Relaxed structures: Ca2Pd3AuSi4

One point defect at a time was put into Ca2Pd3AuSi4: Ca vacancy; Pd vacancy (site 1 of 3); Pd vacancy (site 3 of 3). The perfect cell has 40 atoms. Its lattice was held, and the atoms relaxed.

Ca2Pd3AuSi4 (P-4m2), relaxed in r2SCAN:
{"group": "P-4m2", "cell": {"a": 4.242, "c": 9.852}, "sites": [["Au", "1d", 0, 0, 0.5], ["Ca", "2g", 0, 0.5, 0.2482], ["Pd", "1a", 0, 0, 0], ["Pd", "1b", 0.5, 0.5, 0], ["Pd", "1c", 0.5, 0.5, 0.5], ["Si", "2g", 0, 0.5, 0.6348], ["Si", "2g", 0, 0.5, 0.8749]]}

Ca2Pd3AuSi4 (P-4m2), relaxed in r2SCAN+SOC:
{"group": "P-4m2", "cell": {"a": 4.239, "c": 9.852}, "sites": [["Au", "1d", 0, 0, 0.5], ["Ca", "2g", 0, 0.5, 0.2484], ["Pd", "1a", 0, 0, 0], ["Pd", "1b", 0.5, 0.5, 0], ["Pd", "1c", 0.5, 0.5, 0.5], ["Si", "2g", 0, 0.5, 0.6343], ["Si", "2g", 0, 0.5, 0.8746]]}

A neutral Ca vacancy in Ca2Pd3AuSi4 (P-4m2), 40-atom cell, relaxed in r2SCAN:
39
Lattice="0 8.4841 0 -8.4841 0 0 4.2421 4.2421 9.8522" pbc="T T T"
Pd 0 0.006 0.003
Pd -6.373 2.121 0.004
Pd -2.111 2.121 0.004
Pd -4.242 4.238 0.017
Pd 0 4.236 0.003
Pd -6.369 6.363 0.008
Pd -2.116 6.363 0.008
Pd -4.242 8.488 0.017
Si -6.377 4.231 1.232
Si -2.107 4.231 1.232
Si -6.377 8.496 1.232
Si -2.107 8.496 1.232
Ca -4.242 2.121 2.447
Ca 0 6.363 2.448
Ca -4.242 6.363 2.454
Si -6.386 4.217 3.594
Si -2.099 4.217 3.594
Si -6.386 8.509 3.594
Si -2.099 8.509 3.594
Au -4.242 4.239 4.904
Au 0 4.23 4.919
Pd -2.099 6.363 4.922
Pd 2.099 6.363 4.922
Au -4.242 8.487 4.904
Au 0 8.496 4.919
Pd -2.108 10.605 4.93
Pd 2.108 10.605 4.93
Si -4.242 6.363 6.233
Si -4.242 10.605 6.246
Si 0 6.363 6.263
Si 0 10.605 6.264
Ca -2.123 4.243 7.404
Ca 2.123 4.243 7.404
Ca -2.123 8.483 7.404
Ca 2.123 8.483 7.404
Si -4.242 6.363 8.613
Si 0 6.363 8.636
Si -4.242 10.605 8.624
Si 0 10.605 8.634

A neutral Ca vacancy in Ca2Pd3AuSi4 (P-4m2), 40-atom cell, relaxed in PBEsol:
39
Lattice="0 8.4168 0 -8.4168 0 0 4.2084 4.2084 9.8285" pbc="T T T"
Pd -4.208 4.205 0.016
Pd -6.318 6.313 0.01
Pd -2.099 6.313 0.01
Pd -4.208 8.42 0.016
Si -6.328 4.194 1.229
Si -2.089 4.194 1.229
Si -6.328 8.431 1.229
Si -2.089 8.431 1.229
Ca -4.208 2.104 2.437
Ca -4.208 6.313 2.445
Ca 0 6.313 2.44
Si -6.335 4.183 3.588
Si -2.082 4.183 3.588
Si -6.335 8.443 3.588
Si -2.082 8.443 3.588
Au -4.208 4.204 4.892
Au 0 4.197 4.911
Pd -2.085 6.313 4.907
Pd 2.085 6.313 4.907
Au -4.208 8.421 4.892
Au 0 8.428 4.911
Pd -2.094 10.521 4.924
Pd 2.094 10.521 4.924
Si -4.208 6.313 6.213
Si 0 6.313 6.243
Si -4.208 10.521 6.231
Si 0 10.521 6.25
Ca -2.106 4.209 7.389
Ca 2.106 4.209 7.389
Ca -2.106 8.416 7.389
Ca 2.106 8.416 7.389
Si -4.208 6.313 8.589
Si 0 6.313 8.612
Si -4.208 10.521 8.605
Si 0 10.521 8.616
Pd 4.208 4.215 9.827
Pd -2.112 6.313 9.826
Pd 2.112 6.313 9.826
Pd 4.208 8.411 9.827

A neutral Ca vacancy in Ca2Pd3AuSi4 (P-4m2), 40-atom cell, relaxed in r2SCAN+SOC:
39
Lattice="0 8.4773 0 -8.4773 0 0 4.2387 4.2387 9.8517" pbc="T T T"
Pd 0 0.006 0.002
Pd -6.368 2.119 0.004
Pd -2.109 2.119 0.004
Pd -4.239 4.235 0.017
Pd 0 4.232 0.002
Pd -6.364 6.358 0.008
Pd -2.114 6.358 0.008
Pd -4.239 8.481 0.017
Si -6.372 4.227 1.235
Si -2.105 4.227 1.235
Si -6.372 8.489 1.235
Si -2.105 8.489 1.235
Ca -4.239 2.119 2.449
Ca 0 6.358 2.45
Ca -4.239 6.358 2.456
Si -6.381 4.215 3.598
Si -2.096 4.215 3.598
Si -6.381 8.501 3.598
Si -2.096 8.501 3.598
Au -4.239 4.235 4.903
Au 0 4.229 4.922
Pd -2.097 6.358 4.921
Pd 2.097 6.358 4.921
Au -4.239 8.481 4.903
Au 0 8.487 4.922
Pd -2.104 10.597 4.928
Pd 2.104 10.597 4.928
Si -4.239 6.358 6.227
Si -4.239 10.597 6.239
Si 0 6.358 6.26
Si 0 10.597 6.259
Ca -2.122 4.239 7.402
Ca 2.122 4.239 7.402
Ca -2.122 8.477 7.402
Ca 2.122 8.477 7.402
Si -4.239 6.358 8.61
Si 0 6.358 8.634
Si -4.239 10.597 8.621
Si 0 10.597 8.631

A neutral Pd vacancy (site 1 of 3) in Ca2Pd3AuSi4 (P-4m2), 40-atom cell, relaxed in r2SCAN:
{"group": "I-4m2", "cell": {"a": 8.484, "c": 19.704}, "sites": [["Au", "2c", 0, 0.5, 0.25], ["Au", "2d", 0, 0.5, 0.75], ["Au", "4e", 0, 0, 0.2503], ["Ca", "8i", 0, 0.2456, 0.1219], ["Ca", "8i", 0, 0.2515, 0.6239], ["Pd", "2b", 0, 0, 0.5], ["Pd", "4f", 0, 0.5, 0.0009], ["Pd", "8g", 0.2482, 0.2482, 0.5], ["Pd", "8h", 0.2483, 0.2517, 0.75], ["Si", "8i", 0, 0.2478, 0.9403], ["Si", "8i", 0, 0.2486, 0.8194], ["Si", "8i", 0, 0.25, 0.4368], ["Si", "8i", 0, 0.2506, 0.3168]]}

A neutral Pd vacancy (site 1 of 3) in Ca2Pd3AuSi4 (P-4m2), 40-atom cell, relaxed in PBEsol:
{"group": "I-4m2", "cell": {"a": 8.417, "c": 19.657}, "sites": [["Au", "2c", 0, 0.5, 0.25], ["Au", "2d", 0, 0.5, 0.75], ["Au", "4e", 0, 0, 0.2501], ["Ca", "8i", 0, 0.2466, 0.1223], ["Ca", "8i", 0, 0.252, 0.6236], ["Pd", "2b", 0, 0, 0.5], ["Pd", "4f", 0, 0.5, 0.0007], ["Pd", "8g", 0.2474, 0.2474, 0.5], ["Pd", "8h", 0.2478, 0.2522, 0.75], ["Si", "8i", 0, 0.2433, 0.9414], ["Si", "8i", 0, 0.2486, 0.8197], ["Si", "8i", 0, 0.2502, 0.4367], ["Si", "8i", 0, 0.2504, 0.3166]]}

A neutral Pd vacancy (site 1 of 3) in Ca2Pd3AuSi4 (P-4m2), 40-atom cell, relaxed in r2SCAN+SOC:
{"group": "I-4m2", "cell": {"a": 8.477, "c": 19.703}, "sites": [["Au", "2c", 0, 0.5, 0.25], ["Au", "2d", 0, 0.5, 0.75], ["Au", "4e", 0, 0, 0.2502], ["Ca", "8i", 0, 0.2457, 0.122], ["Ca", "8i", 0, 0.2515, 0.624], ["Pd", "2b", 0, 0, 0.5], ["Pd", "4f", 0, 0.5, 0.0009], ["Pd", "8g", 0.2481, 0.2481, 0.5], ["Pd", "8h", 0.2482, 0.2517, 0.75], ["Si", "8i", 0, 0.2477, 0.9402], ["Si", "8i", 0, 0.2486, 0.8192], ["Si", "8i", 0, 0.25, 0.4367], ["Si", "8i", 0, 0.2506, 0.3166]]}

A neutral Pd vacancy (site 3 of 3) in Ca2Pd3AuSi4 (P-4m2), 40-atom cell, relaxed in r2SCAN:
{"group": "I-4m2", "cell": {"a": 8.484, "c": 19.704}, "sites": [["Au", "8h", 0.2455, 0.2545, 0.25], ["Ca", "8i", 0, 0.2501, 0.8757], ["Ca", "8i", 0, 0.2541, 0.3738], ["Pd", "2a", 0, 0, 0], ["Pd", "2b", 0, 0, 0.5], ["Pd", "2d", 0, 0.5, 0.75], ["Pd", "4e", 0, 0, 0.2512], ["Pd", "4f", 0, 0.5, 0.5002], ["Pd", "8g", 0.2493, 0.2493, 0], ["Si", "8i", 0, 0.2434, 0.1824], ["Si", "8i", 0, 0.2494, 0.5626], ["Si", "8i", 0, 0.2507, 0.063], ["Si", "8i", 0, 0.2508, 0.683]]}

A neutral Pd vacancy (site 3 of 3) in Ca2Pd3AuSi4 (P-4m2), 40-atom cell, relaxed in PBEsol:
{"group": "I-4m2", "cell": {"a": 8.417, "c": 19.657}, "sites": [["Au", "8h", 0.2464, 0.2536, 0.25], ["Ca", "8i", 0, 0.2494, 0.8757], ["Ca", "8i", 0, 0.2534, 0.3743], ["Pd", "2a", 0, 0, 0], ["Pd", "2b", 0, 0, 0.5], ["Pd", "2d", 0, 0.5, 0.75], ["Pd", "4e", 0, 0, 0.2511], ["Pd", "4f", 0, 0.5, 0.5003], ["Pd", "8g", 0.2492, 0.2492, 0], ["Si", "8i", 0, 0.2461, 0.183], ["Si", "8i", 0, 0.2495, 0.5626], ["Si", "8i", 0, 0.2507, 0.683], ["Si", "8i", 0, 0.2509, 0.0632]]}

A neutral Pd vacancy (site 3 of 3) in Ca2Pd3AuSi4 (P-4m2), 40-atom cell, relaxed in r2SCAN+SOC:
{"group": "I-4m2", "cell": {"a": 8.477, "c": 19.703}, "sites": [["Au", "8h", 0.2458, 0.2542, 0.25], ["Ca", "8i", 0, 0.2499, 0.8756], ["Ca", "8i", 0, 0.254, 0.3737], ["Pd", "2a", 0, 0, 0], ["Pd", "2b", 0, 0, 0.5], ["Pd", "2d", 0, 0.5, 0.75], ["Pd", "4e", 0, 0, 0.2512], ["Pd", "4f", 0, 0.5, 0.5002], ["Pd", "8g", 0.2493, 0.2493, 0], ["Si", "8i", 0, 0.2442, 0.1829], ["Si", "8i", 0, 0.2494, 0.5627], ["Si", "8i", 0, 0.2508, 0.6832], ["Si", "8i", 0, 0.2508, 0.0633]]}
